Relaxed structures: P6/mmm NbB2(10-11) on P63/mmc Ti(10-10)

4 cells of NbB2(10-11) on 4 of Ti(10-10), with [2-1-1-3] along [0001]; the film is strained by +2.9% and −0.2% in the plane and −0.3% along its normal. The learned potential PET-MAD placed the film on the substrate, for up to three pairs of terminations. DFT then relaxed up to 6 Å on each side of the interface, with the rest of the substrate held and the rest of the film rigid, and the same atoms of each slab alone.

The interface (48 B, 24 Nb and 40 Ti atoms), relaxed in r2SCAN+rVV10:
112
Lattice="0 4.6375 0 -11.72 0 0 0 0 38.4" pbc="T T F"
Ti -8.802 3.482 7.587
Ti -5.872 3.482 7.587
Ti -2.942 3.482 7.587
Ti -0.012 3.482 7.587
Ti -10.265 1.16 8.387
Ti -7.335 1.16 8.387
Ti -4.405 1.16 8.387
Ti -1.475 1.16 8.387
Ti -10.261 3.482 9.975
Ti -7.331 3.482 9.975
Ti -4.401 3.482 9.975
Ti -1.471 3.482 9.975
Ti -8.794 1.164 10.791
Ti -5.864 1.164 10.791
Ti -2.934 1.164 10.791
Ti -0.004 1.164 10.791
Ti -8.79 3.478 12.481
Ti -5.86 3.478 12.481
Ti -2.93 3.478 12.481
Ti 0 3.478 12.481
Ti -10.255 1.159 13.326
Ti -7.325 1.159 13.326
Ti -4.395 1.159 13.326
Ti -1.465 1.159 13.326
Ti -4.316 3.41 15.028
Ti -1.377 3.432 15.036
Ti -10.165 3.517 15.014
Ti -7.235 3.509 15.043
Ti -2.953 0.996 15.767
Ti -0.06 1.093 15.825
Ti -5.89 1.171 15.83
Ti -8.785 1.271 15.777
Ti -5.362 3.387 17.645
Ti -11.175 3.679 17.635
Ti -8.381 4.069 17.618
Ti -2.375 2.625 17.668
Ti -10.374 1.611 18.147
Ti -1.54 0.232 18.233
Ti -4.421 0.977 18.289
Ti -7.327 1.777 18.283
B -5.677 2.12 19.847
B -8.612 3.114 19.769
B -11.543 4.544 19.826
B -2.771 1.108 19.887
Nb -0.677 2.28 20.279
B -10.279 3.241 20.344
Nb -3.598 3.408 20.259
Nb -6.514 4.403 20.26
Nb -9.383 0.855 20.355
B -1.484 4.602 20.542
B -4.414 1.064 20.574
B -7.327 2.099 20.562
B -10.663 2.243 21.917
B -1.878 3.464 21.934
B -4.802 4.581 21.944
B -7.707 1.041 21.966
Nb -2.699 1.154 22.315
Nb -5.623 2.273 22.315
Nb -8.56 3.36 22.293
Nb -11.484 4.59 22.279
B -0.597 2.314 22.639
B -3.529 3.48 22.646
B -9.392 1.105 22.667
B -6.455 4.592 22.651
B -9.784 0.044 24.029
B -0.984 1.214 24.017
B -3.923 2.38 24.029
B -6.861 3.525 24.025
Nb -4.746 0.087 24.383
Nb -7.679 1.238 24.382
Nb -10.606 2.407 24.376
Nb -1.817 3.568 24.382
B -11.443 0.095 24.721
B -2.653 1.254 24.721
B -5.583 2.414 24.721
B -8.513 3.573 24.721
B -3.042 0.187 26.105
B -5.972 1.346 26.105
B -8.902 2.506 26.105
B -0.112 3.665 26.105
Nb -9.723 0.224 26.453
Nb -0.933 1.383 26.453
Nb -3.863 2.543 26.453
Nb -6.793 3.702 26.453
B -4.691 0.248 26.799
B -7.621 1.407 26.799
B -10.551 2.567 26.799
B -1.761 3.726 26.799
B -8.008 0.332 28.191
B -10.938 1.492 28.191
B -2.148 2.651 28.191
B -5.078 3.811 28.191
Nb -2.972 0.359 28.514
Nb -5.902 1.518 28.514
Nb -8.832 2.678 28.514
Nb -0.042 3.837 28.514
B -9.667 0.367 28.882
B -0.877 1.526 28.882
B -3.807 2.685 28.882
B -6.737 3.845 28.882
Nb -7.939 0.495 30.511
B -1.256 0.48 30.484
B -4.186 1.639 30.484
Nb -10.868 1.655 30.511
B -7.115 2.798 30.484
Nb -2.079 2.814 30.511
B -10.046 3.958 30.484
Nb -5.008 3.974 30.511
B -2.939 0.469 30.889
B -5.869 1.628 30.889
B -8.799 2.787 30.889
B -0.009 3.947 30.889

The strained slab of P6/mmm NbB2(10-11) alone (48 B and 24 Nb atoms), relaxed in r2SCAN+rVV10:
72
Lattice="0 4.6375 0 -11.72 0 0 0 0 24" pbc="T T F"
B -2.676 1.029 6.517
B -5.606 2.188 6.517
B -8.537 3.348 6.517
B -11.466 4.507 6.517
Nb -9.392 1.046 6.916
B -4.354 1.047 6.877
B -7.284 2.206 6.877
Nb -0.602 2.205 6.916
B -10.214 3.366 6.877
Nb -3.531 3.364 6.916
Nb -6.462 4.524 6.916
B -1.424 4.525 6.877
B -7.669 1.148 8.526
B -10.599 2.307 8.526
B -1.809 3.467 8.526
B -4.739 4.626 8.526
Nb -2.642 1.157 8.91
Nb -5.572 2.316 8.91
Nb -8.502 3.475 8.91
Nb -11.432 4.635 8.91
B -6.404 0.013 9.221
B -9.334 1.173 9.221
B -0.544 2.332 9.221
B -3.474 3.491 9.221
B -9.731 0.089 10.612
B -0.941 1.249 10.612
B -3.871 2.408 10.612
B -6.801 3.567 10.612
Nb -4.696 0.108 10.968
Nb -7.626 1.267 10.968
Nb -10.556 2.426 10.968
Nb -1.766 3.586 10.968
B -11.392 0.127 11.308
B -2.602 1.286 11.308
B -5.532 2.446 11.308
B -8.462 3.605 11.308
B -2.991 0.219 12.692
B -5.921 1.378 12.692
B -8.851 2.538 12.692
B -0.061 3.697 12.692
Nb -9.672 0.256 13.039
Nb -0.882 1.415 13.039
Nb -3.812 2.575 13.039
Nb -6.742 3.734 13.039
B -4.639 0.28 13.386
B -7.569 1.439 13.386
B -10.499 2.599 13.386
B -1.709 3.758 13.386
B -7.956 0.364 14.777
B -10.886 1.524 14.777
B -2.096 2.683 14.777
B -5.026 3.843 14.777
Nb -2.921 0.391 15.101
Nb -5.851 1.55 15.101
Nb -8.781 2.71 15.101
Nb -11.711 3.869 15.101
B -9.616 0.399 15.469
B -0.826 1.558 15.469
B -3.756 2.717 15.469
B -6.686 3.877 15.469
Nb -7.887 0.527 17.098
B -1.204 0.512 17.07
Nb -10.817 1.687 17.098
B -4.134 1.671 17.07
B -7.064 2.83 17.07
Nb -2.027 2.846 17.098
B -9.994 3.99 17.07
Nb -4.957 4.005 17.098
B -2.888 0.501 17.476
B -5.818 1.66 17.476
B -8.748 2.819 17.476
B -11.678 3.979 17.476
